Relaxed structures from a DFT study of an adlayer of atomic H on Si-terminated C49-TiSi2(021) (axes a < c < b)

They can include metastable forms and reference structures, such as a clean host or a free molecule. Learned potentials proposed many of the starting structures, and made any amorphous part.

A slab (H25Si60Ti30), relaxed in rev-vdW-DF2 with the first 50 atoms held:
115
Lattice="11.7086 0 0 -1.6479 11.592 0 0 0 25" pbc="T T F"
Si 1.822 2.099 6
Si 10.859 4.418 6
Si 8.188 6.736 6
Si 5.517 9.055 6
Si 2.845 11.373 6
Si 8.806 2.053 6.371
Si 6.135 4.371 6.371
Si 3.464 6.689 6.371
Si 0.793 9.008 6.371
Si 9.83 11.326 6.371
Ti 7.108 0.096 7.026
Ti 4.437 2.414 7.026
Ti 1.766 4.732 7.026
Ti -0.906 7.051 7.026
Ti 8.132 9.369 7.026
Ti 11.299 2.226 7.299
Ti 8.627 4.544 7.299
Ti 5.956 6.863 7.299
Ti 3.285 9.181 7.299
Ti 0.614 11.499 7.299
Si 9.6 0.269 7.954
Si 6.929 2.587 7.954
Si 4.258 4.906 7.954
Si 1.586 7.224 7.954
Si -1.085 9.543 7.954
Si 4.876 0.222 8.325
Si 2.205 2.541 8.325
Si -0.466 4.859 8.325
Si 8.571 7.177 8.325
Si 5.9 9.496 8.325
Si 0.732 0.844 9.162
Si 9.77 3.162 9.162
Si 7.098 5.481 9.162
Si 4.427 7.799 9.162
Si 1.756 10.117 9.162
Si 7.717 0.797 9.533
Si 5.045 3.115 9.533
Si 2.374 5.434 9.533
Si -0.297 7.752 9.533
Si 8.74 10.07 9.533
Ti 3.347 1.158 10.188
Ti 0.676 3.477 10.188
Ti 9.713 5.795 10.188
Ti 7.042 8.114 10.188
Ti 4.371 10.432 10.188
Ti 10.209 0.97 10.46
Ti 7.538 3.289 10.46
Ti 4.866 5.607 10.46
Ti 2.195 7.926 10.46
Ti -0.476 10.244 10.46
Si 5.873 1.356 11.099
Si 3.166 3.663 11.102
Si 0.494 5.979 11.111
Si 9.532 8.293 11.119
Si 6.874 10.599 11.108
Si 1.057 1.27 11.485
Si 10.152 3.598 11.467
Si 7.486 5.932 11.463
Si 4.783 8.222 11.489
Si 2.158 10.582 11.454
Si 6.05 4.242 12.289
Si 0.712 8.946 12.289
Si 8.731 1.934 12.357
Si 3.355 6.529 12.403
Si 9.669 11.176 12.387
Si 3.983 1.83 12.685
Si 7.663 8.767 12.745
Si 4.935 11.134 12.703
Si 1.286 4.214 12.751
Si 10.315 6.482 12.772
Ti 8.615 4.521 13.283
Ti 5.952 6.827 13.295
Ti 3.22 9.197 13.349
Ti 0.606 11.51 13.273
Ti 11.222 2.253 13.399
Ti 6.518 2.087 13.544
Ti 1.101 6.798 13.484
Ti 3.877 4.268 13.624
Ti 10.249 8.992 13.584
Ti 7.373 11.288 13.62
Si 5.664 9.228 14.147
Si 4.714 0.07 14.172
Si 2.014 2.292 14.154
Si -0.565 4.77 14.25
Si 8.404 6.923 14.427
H 7.93 1.18 14.741
H 5.317 3.414 14.754
Si 6.399 4.697 14.758
Si 3.411 6.603 14.814
H -0.049 8.237 14.798
H 2.22 8.661 14.841
Si 9.855 11.366 14.813
H 2.302 0.786 14.918
H 5.966 7.771 14.94
H 9.522 8.049 14.939
H 4.215 9.389 14.936
Si 0.916 9.611 14.912
H 10.257 2.002 14.999
H 0.589 2.46 14.964
Si 8.789 2.677 14.955
H 8.933 4.425 15.04
H 2.904 3.14 15.138
H 6.467 10.182 15.127
H 3.516 5.057 15.245
H 1.804 6.431 15.169
H 9.853 9.771 15.184
H 8.282 11.298 15.23
H 5.165 0.619 15.517
H -0.48 4.93 15.743
H 8.217 6.811 15.924
H 3.815 7.161 16.142
H 0.22 0.186 16.193
H 6.593 4.682 16.256
H 0.925 9.655 16.42
H 8.655 2.661 16.453

A slab (H25Si60Ti30), relaxed in rev-vdW-DF2 with the first 50 atoms held:
115
Lattice="11.7086 0 0 -1.6479 11.592 0 0 0 25" pbc="T T F"
Si 1.822 2.099 6
Si 10.859 4.418 6
Si 8.188 6.736 6
Si 5.517 9.055 6
Si 2.845 11.373 6
Si 8.806 2.053 6.371
Si 6.135 4.371 6.371
Si 3.464 6.689 6.371
Si 0.793 9.008 6.371
Si 9.83 11.326 6.371
Ti 7.108 0.096 7.026
Ti 4.437 2.414 7.026
Ti 1.766 4.732 7.026
Ti -0.906 7.051 7.026
Ti 8.132 9.369 7.026
Ti 11.299 2.226 7.299
Ti 8.627 4.544 7.299
Ti 5.956 6.863 7.299
Ti 3.285 9.181 7.299
Ti 0.614 11.499 7.299
Si 9.6 0.269 7.954
Si 6.929 2.587 7.954
Si 4.258 4.906 7.954
Si 1.586 7.224 7.954
Si -1.085 9.543 7.954
Si 4.876 0.222 8.325
Si 2.205 2.541 8.325
Si -0.466 4.859 8.325
Si 8.571 7.177 8.325
Si 5.9 9.496 8.325
Si 0.732 0.844 9.162
Si 9.77 3.162 9.162
Si 7.098 5.481 9.162
Si 4.427 7.799 9.162
Si 1.756 10.117 9.162
Si 7.717 0.797 9.533
Si 5.045 3.115 9.533
Si 2.374 5.434 9.533
Si -0.297 7.752 9.533
Si 8.74 10.07 9.533
Ti 3.347 1.158 10.188
Ti 0.676 3.477 10.188
Ti 9.713 5.795 10.188
Ti 7.042 8.114 10.188
Ti 4.371 10.432 10.188
Ti 10.209 0.97 10.46
Ti 7.538 3.289 10.46
Ti 4.866 5.607 10.46
Ti 2.195 7.926 10.46
Ti -0.476 10.244 10.46
Si 5.862 1.364 11.097
Si 3.163 3.664 11.103
Si 0.501 5.975 11.109
Si 9.537 8.291 11.117
Si 6.874 10.6 11.11
Si 1.079 1.27 11.471
Si 10.161 3.599 11.459
Si 7.484 5.923 11.467
Si 4.787 8.199 11.503
Si 2.162 10.577 11.455
Si 8.698 1.935 12.301
Si 6.042 4.266 12.334
Si 0.72 8.936 12.289
Si 3.359 6.518 12.409
Si 9.679 11.179 12.384
Si 3.964 1.83 12.691
Si 7.669 8.784 12.743
Si 4.93 11.152 12.699
Si 1.261 4.203 12.762
Si 10.337 6.463 12.781
Ti 11.265 2.216 13.31
Ti 8.608 4.519 13.275
Ti 0.608 11.504 13.268
Ti 5.99 6.782 13.376
Ti 3.225 9.192 13.354
Ti 6.492 2.107 13.541
Ti 1.106 6.78 13.491
Ti 3.813 4.253 13.613
Ti 10.264 8.992 13.584
Ti 7.378 11.362 13.636
Si 4.712 0.073 14.172
Si 1.977 2.275 14.15
Si 5.675 9.265 14.151
Si -0.614 4.714 14.274
Si 8.487 7.011 14.375
H 5.394 3.382 14.735
H 7.985 1.112 14.756
Si 9.098 2.375 14.772
Si 3.397 6.633 14.822
H -0.037 8.233 14.794
H 2.229 8.669 14.85
Si 9.815 11.39 14.805
H 2.286 0.781 14.919
Si 6.745 4.454 14.925
H 4.217 9.402 14.936
Si 0.921 9.611 14.916
H 0.486 2.399 14.955
H 8.523 4.747 15.035
H 5.796 5.772 14.951
H 6.003 7.872 14.95
H 9.581 8.113 14.989
H 2.842 3.154 15.134
H 6.44 10.245 15.13
H 3.597 5.093 15.247
H 1.796 6.407 15.184
H 9.915 9.796 15.175
H 8.261 11.179 15.235
H 5.167 0.611 15.518
H -0.517 4.898 15.763
H 8.216 6.877 15.858
H 0.189 0.217 16.177
H 3.798 7.176 16.16
H 9.037 2.542 16.271
H 6.756 4.355 16.425
H 0.921 9.652 16.424

A slab (H30Si60Ti30), relaxed in rev-vdW-DF2 with the first 50 atoms held:
120
Lattice="11.7086 0 0 -1.6479 11.592 0 0 0 25" pbc="T T F"
Si 1.822 2.099 6
Si 10.859 4.418 6
Si 8.188 6.736 6
Si 5.517 9.055 6
Si 2.845 11.373 6
Si 8.806 2.053 6.371
Si 6.135 4.371 6.371
Si 3.464 6.689 6.371
Si 0.793 9.008 6.371
Si 9.83 11.326 6.371
Ti 7.108 0.096 7.026
Ti 4.437 2.414 7.026
Ti 1.766 4.732 7.026
Ti -0.906 7.051 7.026
Ti 8.132 9.369 7.026
Ti 11.299 2.226 7.299
Ti 8.627 4.544 7.299
Ti 5.956 6.863 7.299
Ti 3.285 9.181 7.299
Ti 0.614 11.499 7.299
Si 9.6 0.269 7.954
Si 6.929 2.587 7.954
Si 4.258 4.906 7.954
Si 1.586 7.224 7.954
Si -1.085 9.543 7.954
Si 4.876 0.222 8.325
Si 2.205 2.541 8.325
Si -0.466 4.859 8.325
Si 8.571 7.177 8.325
Si 5.9 9.496 8.325
Si 0.732 0.844 9.162
Si 9.77 3.162 9.162
Si 7.098 5.481 9.162
Si 4.427 7.799 9.162
Si 1.756 10.117 9.162
Si 7.717 0.797 9.533
Si 5.045 3.115 9.533
Si 2.374 5.434 9.533
Si -0.297 7.752 9.533
Si 8.74 10.07 9.533
Ti 3.347 1.158 10.188
Ti 0.676 3.477 10.188
Ti 9.713 5.795 10.188
Ti 7.042 8.114 10.188
Ti 4.371 10.432 10.188
Ti 10.209 0.97 10.46
Ti 7.538 3.289 10.46
Ti 4.866 5.607 10.46
Ti 2.195 7.926 10.46
Ti -0.476 10.244 10.46
Si 5.864 1.341 11.096
Si 3.156 3.666 11.091
Si 0.483 5.98 11.088
Si 9.53 8.276 11.106
Si 6.872 10.584 11.069
Si 1.099 1.264 11.505
Si 10.142 3.6 11.499
Si 7.462 5.916 11.464
Si 4.804 8.25 11.48
Si 2.15 10.55 11.487
Si 3.357 6.564 12.286
Si 9.729 11.165 12.344
Si 8.721 1.964 12.403
Si 6.013 4.26 12.427
Si 0.745 8.896 12.413
Si 10.326 6.496 12.648
Si 3.98 1.895 12.677
Si 1.193 4.177 12.686
Si 5.024 11.119 12.658
Si 7.623 8.755 12.781
Ti 8.628 4.656 13.343
Ti 5.904 6.777 13.266
Ti 11.208 2.215 13.419
Ti 3.311 9.187 13.438
Ti 0.666 11.481 13.406
Ti 7.48 11.282 13.474
Ti 6.536 2.064 13.618
Ti 3.676 4.414 13.602
Ti 1.167 6.662 13.557
Ti 10.22 8.986 13.561
Si 4.81 0.106 14.083
Si 1.993 2.345 14.145
Si 8.391 7.046 14.394
Si 5.866 9.282 14.405
Si -0.578 4.66 14.548
H 2.588 5.712 14.69
Si 3.762 6.95 14.729
Si 9.793 11.349 14.793
H 2.406 0.963 14.942
H 10.088 2.753 14.854
H 9.583 5.123 14.883
H 9.584 8.021 14.941
H 4.317 9.725 14.877
H 0.577 2.375 14.963
H 7.824 4.477 14.958
Si 6.175 4.661 14.966
H 0.222 6.007 14.972
H 5.992 6.386 15.001
H -0.519 8.58 15.008
Si 1.031 9.064 14.999
H 0.639 10.69 15.031
H 8.253 10.755 15.015
H 6.607 11.579 15.013
H 5.598 0.954 15.145
Si 9.065 1.526 15.134
H 6.076 3.041 15.087
H 2.785 3.322 15.106
H 2.669 9.219 15.106
H 7.729 2.302 15.185
H 4.534 4.472 15.196
H 1.208 7.423 15.188
H 10.034 9.809 15.163
H 6.223 9.041 15.846
H 8.028 7.028 15.863
H -0.364 4.262 15.992
H 11.659 0.187 16.22
H 3.795 6.98 16.234
H 6.286 4.797 16.466
H 1.002 9.132 16.509
H 9.316 1.388 16.61

A slab (H30Si60Ti30), relaxed in rev-vdW-DF2 with the first 50 atoms held:
120
Lattice="11.7086 0 0 -1.6479 11.592 0 0 0 25" pbc="T T F"
Si 1.822 2.099 6
Si 10.859 4.418 6
Si 8.188 6.736 6
Si 5.517 9.055 6
Si 2.845 11.373 6
Si 8.806 2.053 6.371
Si 6.135 4.371 6.371
Si 3.464 6.689 6.371
Si 0.793 9.008 6.371
Si 9.83 11.326 6.371
Ti 7.108 0.096 7.026
Ti 4.437 2.414 7.026
Ti 1.766 4.732 7.026
Ti -0.906 7.051 7.026
Ti 8.132 9.369 7.026
Ti 11.299 2.226 7.299
Ti 8.627 4.544 7.299
Ti 5.956 6.863 7.299
Ti 3.285 9.181 7.299
Ti 0.614 11.499 7.299
Si 9.6 0.269 7.954
Si 6.929 2.587 7.954
Si 4.258 4.906 7.954
Si 1.586 7.224 7.954
Si -1.085 9.543 7.954
Si 4.876 0.222 8.325
Si 2.205 2.541 8.325
Si -0.466 4.859 8.325
Si 8.571 7.177 8.325
Si 5.9 9.496 8.325
Si 0.732 0.844 9.162
Si 9.77 3.162 9.162
Si 7.098 5.481 9.162
Si 4.427 7.799 9.162
Si 1.756 10.117 9.162
Si 7.717 0.797 9.533
Si 5.045 3.115 9.533
Si 2.374 5.434 9.533
Si -0.297 7.752 9.533
Si 8.74 10.07 9.533
Ti 3.347 1.158 10.188
Ti 0.676 3.477 10.188
Ti 9.713 5.795 10.188
Ti 7.042 8.114 10.188
Ti 4.371 10.432 10.188
Ti 10.209 0.97 10.46
Ti 7.538 3.289 10.46
Ti 4.866 5.607 10.46
Ti 2.195 7.926 10.46
Ti -0.476 10.244 10.46
Si 5.858 1.342 11.108
Si 3.168 3.655 11.095
Si 0.478 5.986 11.104
Si 9.529 8.272 11.121
Si 6.859 10.6 11.096
Si 1.121 1.255 11.471
Si 10.173 3.632 11.459
Si 7.475 5.911 11.51
Si 4.809 8.239 11.484
Si 2.135 10.538 11.484
Si 8.736 1.946 12.213
Si 3.371 6.574 12.322
Si 9.72 11.191 12.349
Si 6.021 4.257 12.428
Si 0.704 8.885 12.417
Si 4.006 1.874 12.73
Si 1.217 4.186 12.664
Si 10.312 6.497 12.716
Si 7.621 8.841 12.679
Si 4.989 11.159 12.738
Ti 11.296 2.218 13.262
Ti 8.665 4.519 13.433
Ti 5.913 6.873 13.371
Ti 3.269 9.181 13.407
Ti 0.639 11.467 13.362
Ti 6.614 2.056 13.509
Ti 7.438 11.441 13.475
Ti 3.672 4.392 13.583
Ti 1.155 6.646 13.564
Ti 10.128 9.032 13.576
Si 1.992 2.323 14.106
Si 4.777 0.116 14.218
Si 5.821 9.375 14.329
H 8.089 3.106 14.527
Si 8.489 6.953 14.534
Si -0.558 4.486 14.59
H 8.115 0.976 14.748
H 2.651 5.719 14.739
Si 9.336 2.139 14.839
Si 3.668 7.068 14.828
Si 9.714 11.47 14.783
H 2.347 0.944 14.913
H 0.482 2.302 14.863
Si 6.095 4.465 14.923
H 7.773 4.831 14.94
H 0.204 5.872 14.943
H 6.921 7.204 14.884
H 9.096 8.4 14.933
H 4.237 9.626 14.875
H 9.634 4.901 14.95
H 5.231 6.541 15.015
Si 0.932 9.072 14.993
H 2.58 9.277 15.048
H 0.62 10.7 14.998
H 2.706 3.313 15.101
H -0.64 8.655 15.077
H 9.865 9.914 15.127
H 8.119 11.1 15.146
H 6.196 2.865 15.179
H 4.494 4.232 15.186
H 1.102 7.434 15.19
H 4.994 0.384 15.686
H 6.203 9.35 15.787
H -0.328 4.131 16.042
H 8.721 6.614 15.99
H -0.003 0.287 16.188
H 9.283 2.246 16.342
H 3.555 7.148 16.329
H 6.215 4.843 16.378
H 0.986 9.165 16.502

A slab (H30Si60Ti30), relaxed in rev-vdW-DF2 with the first 50 atoms held:
120
Lattice="11.7086 0 0 -1.6479 11.592 0 0 0 25" pbc="T T F"
Si 1.822 2.099 6
Si 10.859 4.418 6
Si 8.188 6.736 6
Si 5.517 9.055 6
Si 2.845 11.373 6
Si 8.806 2.053 6.371
Si 6.135 4.371 6.371
Si 3.464 6.689 6.371
Si 0.793 9.008 6.371
Si 9.83 11.326 6.371
Ti 7.108 0.096 7.026
Ti 4.437 2.414 7.026
Ti 1.766 4.732 7.026
Ti -0.906 7.051 7.026
Ti 8.132 9.369 7.026
Ti 11.299 2.226 7.299
Ti 8.627 4.544 7.299
Ti 5.956 6.863 7.299
Ti 3.285 9.181 7.299
Ti 0.614 11.499 7.299
Si 9.6 0.269 7.954
Si 6.929 2.587 7.954
Si 4.258 4.906 7.954
Si 1.586 7.224 7.954
Si -1.085 9.543 7.954
Si 4.876 0.222 8.325
Si 2.205 2.541 8.325
Si -0.466 4.859 8.325
Si 8.571 7.177 8.325
Si 5.9 9.496 8.325
Si 0.732 0.844 9.162
Si 9.77 3.162 9.162
Si 7.098 5.481 9.162
Si 4.427 7.799 9.162
Si 1.756 10.117 9.162
Si 7.717 0.797 9.533
Si 5.045 3.115 9.533
Si 2.374 5.434 9.533
Si -0.297 7.752 9.533
Si 8.74 10.07 9.533
Ti 3.347 1.158 10.188
Ti 0.676 3.477 10.188
Ti 9.713 5.795 10.188
Ti 7.042 8.114 10.188
Ti 4.371 10.432 10.188
Ti 10.209 0.97 10.46
Ti 7.538 3.289 10.46
Ti 4.866 5.607 10.46
Ti 2.195 7.926 10.46
Ti -0.476 10.244 10.46
Si 5.858 1.341 11.108
Si 3.167 3.655 11.095
Si 0.478 5.986 11.105
Si 9.529 8.273 11.121
Si 6.859 10.6 11.097
Si 1.121 1.255 11.471
Si 10.173 3.633 11.459
Si 7.475 5.911 11.51
Si 4.81 8.241 11.485
Si 2.135 10.539 11.485
Si 8.736 1.945 12.212
Si 3.372 6.575 12.323
Si 9.72 11.192 12.349
Si 6.022 4.258 12.429
Si 0.705 8.885 12.418
Si 4.006 1.874 12.73
Si 1.216 4.186 12.664
Si 10.312 6.498 12.716
Si 7.621 8.841 12.68
Si 4.989 11.16 12.737
Ti 11.295 2.218 13.262
Ti 8.663 4.518 13.433
Ti 5.913 6.874 13.371
Ti 3.27 9.182 13.408
Ti 0.638 11.467 13.362
Ti 6.614 2.056 13.508
Ti 7.439 11.44 13.475
Ti 3.671 4.393 13.582
Ti 1.157 6.645 13.565
Ti 10.128 9.033 13.577
Si 1.991 2.323 14.106
Si 4.777 0.117 14.218
Si 5.823 9.377 14.333
H 8.087 3.1 14.524
Si 8.488 6.954 14.532
Si -0.561 4.483 14.594
H 8.115 0.972 14.749
H 2.654 5.721 14.739
Si 9.335 2.136 14.839
Si 3.67 7.071 14.83
Si 9.713 11.471 14.783
H 2.346 0.944 14.914
H 0.481 2.301 14.864
Si 6.099 4.46 14.923
H 7.775 4.827 14.944
H 9.633 4.905 14.948
H 0.204 5.868 14.941
H 6.92 7.21 14.883
H 9.096 8.402 14.933
H 4.238 9.631 14.874
H 5.228 6.53 15.012
Si 0.932 9.072 14.994
H 2.581 9.278 15.049
H 0.621 10.701 14.998
H 2.704 3.313 15.101
H -0.64 8.653 15.076
H 9.866 9.915 15.127
H 8.117 11.096 15.145
H 6.197 2.859 15.18
H 4.497 4.23 15.183
H 1.102 7.435 15.19
H 4.991 0.387 15.686
H 6.201 9.344 15.792
H -0.335 4.132 16.047
H 8.722 6.615 15.988
H -0.004 0.288 16.188
H 9.283 2.245 16.342
H 3.558 7.149 16.331
H 6.212 4.84 16.378
H 0.985 9.165 16.502

A slab (H32Si60Ti30), relaxed in rev-vdW-DF2 with the first 50 atoms held:
122
Lattice="11.7086 0 0 -1.6479 11.592 0 0 0 25" pbc="T T F"
Si 1.822 2.099 6
Si 10.859 4.418 6
Si 8.188 6.736 6
Si 5.517 9.055 6
Si 2.845 11.373 6
Si 8.806 2.053 6.371
Si 6.135 4.371 6.371
Si 3.464 6.689 6.371
Si 0.793 9.008 6.371
Si 9.83 11.326 6.371
Ti 7.108 0.096 7.026
Ti 4.437 2.414 7.026
Ti 1.766 4.732 7.026
Ti -0.906 7.051 7.026
Ti 8.132 9.369 7.026
Ti 11.299 2.226 7.299
Ti 8.627 4.544 7.299
Ti 5.956 6.863 7.299
Ti 3.285 9.181 7.299
Ti 0.614 11.499 7.299
Si 9.6 0.269 7.954
Si 6.929 2.587 7.954
Si 4.258 4.906 7.954
Si 1.586 7.224 7.954
Si -1.085 9.543 7.954
Si 4.876 0.222 8.325
Si 2.205 2.541 8.325
Si -0.466 4.859 8.325
Si 8.571 7.177 8.325
Si 5.9 9.496 8.325
Si 0.732 0.844 9.162
Si 9.77 3.162 9.162
Si 7.098 5.481 9.162
Si 4.427 7.799 9.162
Si 1.756 10.117 9.162
Si 7.717 0.797 9.533
Si 5.045 3.115 9.533
Si 2.374 5.434 9.533
Si -0.297 7.752 9.533
Si 8.74 10.07 9.533
Ti 3.347 1.158 10.188
Ti 0.676 3.477 10.188
Ti 9.713 5.795 10.188
Ti 7.042 8.114 10.188
Ti 4.371 10.432 10.188
Ti 10.209 0.97 10.46
Ti 7.538 3.289 10.46
Ti 4.866 5.607 10.46
Ti 2.195 7.926 10.46
Ti -0.476 10.244 10.46
Si 5.837 1.34 11.112
Si 3.151 3.657 11.126
Si 0.486 5.988 11.146
Si 9.554 8.263 11.119
Si 6.878 10.595 11.076
Si 1.117 1.311 11.475
Si 10.167 3.597 11.524
Si 7.465 5.89 11.504
Si 4.839 8.215 11.464
Si 2.11 10.509 11.471
Si 8.674 1.898 12.235
Si 3.328 6.574 12.268
Si 9.765 11.234 12.397
Si 6.02 4.245 12.46
Si 1.227 4.205 12.629
Si 0.754 8.955 12.587
Si 3.962 1.903 12.737
Si 10.305 6.48 12.72
Si 7.655 8.871 12.66
Si 5.017 11.075 12.674
Ti 3.339 9.129 13.259
Ti 0.598 11.556 13.297
Ti 5.988 6.844 13.407
Ti -0.3 2.192 13.488
Ti 8.577 4.528 13.466
Ti 7.507 11.402 13.469
Ti 6.507 1.965 13.607
Ti 3.697 4.491 13.569
Ti 1.119 6.661 13.633
Ti 10.141 8.977 13.573
Si 3.063 11.518 14.118
Si 5.796 9.344 14.256
Si 2.201 2.36 14.504
Si 8.447 6.995 14.522
H 8.059 3.021 14.565
H 2.591 8.02 14.591
H 8.032 0.831 14.704
H 2.712 5.771 14.738
Si 3.87 7.022 14.825
H 6.872 7.623 14.793
Si 9.245 2.009 14.866
H 0.633 2.946 14.864
Si 10.961 4.254 14.918
H 9.581 5.058 14.909
H 0.227 5.475 14.936
H 9.041 8.43 14.911
H 3.369 10.075 14.884
H -0.133 11.402 14.948
H 1.627 11.59 14.87
H 2.741 3.812 14.958
Si 6.099 4.521 15.031
Si 9.929 11.354 14.981
H 5.543 0.817 15.118
H 11.4 1.416 15.097
H 7.743 4.702 15.055
H 5.824 6.216 15.066
H 8.272 11.112 15.126
H 6.171 2.894 15.182
H 4.491 4.329 15.19
H 10.143 9.716 15.199
H 1.033 7.194 15.499
Si -0.109 8.263 15.635
H 5.904 9.638 15.729
H 2.446 1.933 15.934
H 8.548 6.666 15.995
H 0.741 9.343 16.24
H 3.86 7.07 16.327
H 9.179 2.068 16.367
H 10.902 4.114 16.42
H 6.176 4.674 16.535
H 10.006 11.427 16.491
H -0.841 7.594 16.765

A slab (H32Si60Ti30), relaxed in rev-vdW-DF2 with the first 50 atoms held:
122
Lattice="11.7086 0 0 -1.6479 11.592 0 0 0 25" pbc="T T F"
Si 1.822 2.099 6
Si 10.859 4.418 6
Si 8.188 6.736 6
Si 5.517 9.055 6
Si 2.845 11.373 6
Si 8.806 2.053 6.371
Si 6.135 4.371 6.371
Si 3.464 6.689 6.371
Si 0.793 9.008 6.371
Si 9.83 11.326 6.371
Ti 7.108 0.096 7.026
Ti 4.437 2.414 7.026
Ti 1.766 4.732 7.026
Ti -0.906 7.051 7.026
Ti 8.132 9.369 7.026
Ti 11.299 2.226 7.299
Ti 8.627 4.544 7.299
Ti 5.956 6.863 7.299
Ti 3.285 9.181 7.299
Ti 0.614 11.499 7.299
Si 9.6 0.269 7.954
Si 6.929 2.587 7.954
Si 4.258 4.906 7.954
Si 1.586 7.224 7.954
Si -1.085 9.543 7.954
Si 4.876 0.222 8.325
Si 2.205 2.541 8.325
Si -0.466 4.859 8.325
Si 8.571 7.177 8.325
Si 5.9 9.496 8.325
Si 0.732 0.844 9.162
Si 9.77 3.162 9.162
Si 7.098 5.481 9.162
Si 4.427 7.799 9.162
Si 1.756 10.117 9.162
Si 7.717 0.797 9.533
Si 5.045 3.115 9.533
Si 2.374 5.434 9.533
Si -0.297 7.752 9.533
Si 8.74 10.07 9.533
Ti 3.347 1.158 10.188
Ti 0.676 3.477 10.188
Ti 9.713 5.795 10.188
Ti 7.042 8.114 10.188
Ti 4.371 10.432 10.188
Ti 10.209 0.97 10.46
Ti 7.538 3.289 10.46
Ti 4.866 5.607 10.46
Ti 2.195 7.926 10.46
Ti -0.476 10.244 10.46
Si 5.824 1.35 11.088
Si 3.148 3.657 11.125
Si 9.578 8.263 11.105
Si 6.885 10.597 11.062
Si 0.482 5.991 11.15
Si 1.098 1.308 11.475
Si 10.159 3.595 11.521
Si 7.454 5.867 11.482
Si 4.834 8.186 11.476
Si 2.109 10.5 11.475
Si 8.679 1.89 12.295
Si 3.299 6.543 12.261
Si 9.731 11.226 12.414
Si 6.026 4.23 12.467
Si 1.227 4.204 12.632
Si 7.673 8.826 12.612
Si 0.75 8.959 12.62
Si 4.977 11.096 12.615
Si 3.942 1.902 12.728
Si 10.31 6.497 12.739
Ti 3.352 9.112 13.286
Ti 0.57 11.564 13.29
Ti 8.582 4.472 13.441
Ti 11.36 2.195 13.462
Ti 6.055 6.826 13.496
Ti 6.487 1.935 13.594
Ti 3.73 4.463 13.576
Ti 1.113 6.651 13.643
Ti 10.089 8.995 13.618
Ti 7.46 11.328 13.579
H 7.754 6.083 13.891
Si 5.772 9.321 14.077
Si 3.051 11.519 14.101
Si 2.167 2.375 14.484
Si 8.523 7.311 14.637
H 7.889 0.965 14.686
H 2.677 5.71 14.747
H 2.658 7.991 14.657
Si 9.023 2.204 14.754
H 9.595 5.167 14.819
H 1.619 11.572 14.849
H 0.567 2.964 14.852
Si 10.905 4.261 14.928
Si 3.855 6.908 14.853
H 6.818 7.781 14.911
H 3.389 10.101 14.894
H 2.769 3.793 14.971
H 0.233 5.431 14.954
H 8.935 8.838 15.048
Si 9.988 11.42 14.98
H -0.076 11.538 14.963
H 5.52 0.839 15.091
H 11.331 1.437 15.08
Si 6.199 4.377 15.077
H 7.855 4.413 15.091
H 6.018 6.055 15.118
H 6.508 10.24 15.118
H 6.248 2.758 15.211
H 4.572 4.285 15.187
H -1.223 9.757 15.178
H 8.36 11.228 15.167
H 0.997 7.147 15.496
Si -0.087 8.286 15.639
H 2.382 1.934 15.915
H 8.609 6.708 16.004
H 0.842 9.325 16.2
H 9.027 2.231 16.259
H 10.797 4.101 16.424
H 3.867 6.961 16.357
H -1.617 11.439 16.491
H 6.264 4.476 16.584
H -0.811 7.674 16.806
